Relaxed structures from a DFT study of the gas-phase addition MoO2Cl2 + HI → MoO(OH)Cl2I

They can include metastable forms and fragments. Learned potentials proposed many of the starting structures.

A free molecule (2 Cl, 1 H, 1 I, 1 Mo and 2 O atoms, singlet), relaxed in ωB97X-D3(BJ):
7
pbc="F F F"
Mo -0.295 -0.195 0.237
Cl 0.388 -2.346 0.361
Cl 0.029 0.023 2.479
I 0.773 2.272 0.245
O 0.131 -0.036 -1.548
H 0.899 0.386 -1.957
O -1.925 -0.103 0.182
